Relaxed surfaces of EuIr2Sb2 (P4/nmm)

Miller indices refer to the conventional cell with roughly a = 4.5 Å, c = 10.8 Å. A slab's termination, or an adsorbate's site, needn't be the most stable one. Unless it was free, the lattice is the bulk crystal's, which may come from another functional.

A (001) slab (4 Eu, 8 Ir and 8 Sb atoms), relaxed in RPBE with the first 12 atoms held:
20
Lattice="6.434 0 0 0 6.4601 0 0 0 25.0483" pbc="T T F"
Eu 0 1.615 6.741
Eu 3.217 4.845 6.741
Ir 3.217 1.615 7.847
Ir 0 4.845 7.847
Sb 1.608 0 9.199
Sb 4.825 0 9.199
Sb 1.608 3.23 9.199
Sb 4.825 3.23 9.199
Ir 0 1.615 10.548
Ir 3.217 4.845 10.548
Eu 3.217 1.615 11.918
Eu 0 4.845 11.918
Sb 0 1.615 13.166
Sb 3.217 4.845 13.166
Ir 1.608 0 14.554
Ir 4.825 0 14.554
Ir 1.608 3.23 14.554
Ir 4.825 3.23 14.554
Sb 3.217 1.615 15.972
Sb 0 4.845 15.972

A (001) slab with C added as an adsorbate (1 C, 4 Eu, 8 Ir and 8 Sb atoms, net moment 0.1 μB), relaxed in RPBE with the first 12 atoms held:
21
Lattice="6.434 0 0 0 6.4601 0 0 0 25.0483" pbc="T T F"
Sb 3.217 1.615 6.579
Sb 0 4.845 6.579
Ir 1.608 0 7.998
Ir 4.825 0 7.998
Ir 1.608 3.23 7.998
Ir 4.825 3.23 7.998
Sb 0 1.615 9.386
Sb 3.217 4.845 9.386
Eu 3.217 1.615 10.631
Eu 0 4.845 10.631
Ir 0 1.615 12.001
Ir 3.217 4.845 12.001
Sb 4.82 3.224 13.308
Sb 1.627 0.019 13.387
Sb 4.795 0.04 13.36
Sb 1.649 3.198 13.358
Ir 6.428 4.837 14.627
Ir 3.26 1.659 15.056
Eu 6.409 1.756 15.894
Eu 3.35 4.814 15.887
C 3.911 2.315 16.602

A (001) slab (4 Eu, 8 Ir and 8 Sb atoms), relaxed in RPBE with the first 12 atoms held:
20
Lattice="6.434 0 0 0 6.4601 0 0 0 25.0483" pbc="T T F"
Sb 3.217 1.615 6.579
Sb 0 4.845 6.579
Ir 1.608 0 7.998
Ir 4.825 0 7.998
Ir 1.608 3.23 7.998
Ir 4.825 3.23 7.998
Sb 0 1.615 9.386
Sb 3.217 4.845 9.386
Eu 3.217 1.615 10.631
Eu 0 4.845 10.631
Ir 0 1.615 12.001
Ir 3.217 4.845 12.001
Sb 1.61 0.001 13.33
Sb 4.825 0.001 13.327
Sb 1.61 3.23 13.326
Sb 4.825 3.23 13.323
Ir 3.219 1.618 14.683
Ir 6.433 4.843 14.677
Eu -0.001 1.626 15.782
Eu 3.227 4.844 15.782

A (001) slab with CH3 added as an adsorbate (1 C, 4 Eu, 3 H, 8 Ir and 8 Sb atoms), relaxed in RPBE with the first 12 atoms held:
24
Lattice="6.434 0 0 0 6.4601 0 0 0 25.0483" pbc="T T F"
Sb 3.217 1.615 6.579
Sb 0 4.845 6.579
Ir 1.608 0 7.998
Ir 4.825 0 7.998
Ir 1.608 3.23 7.998
Ir 4.825 3.23 7.998
Sb 0 1.615 9.386
Sb 3.217 4.845 9.386
Eu 3.217 1.615 10.631
Eu 0 4.845 10.631
Ir 0 1.615 12.001
Ir 3.217 4.845 12.001
Sb 4.806 0.019 13.329
Sb 1.628 3.21 13.329
Sb 4.784 3.188 13.33
Sb 1.605 6.457 13.322
Ir 6.412 4.823 14.643
Ir 3.208 1.607 14.821
Eu 0.065 1.624 15.747
Eu 3.225 4.915 15.746
C 2.749 1.114 16.964
H 1.951 0.343 17.159
H 3.619 0.734 17.544
H 2.42 1.984 17.571
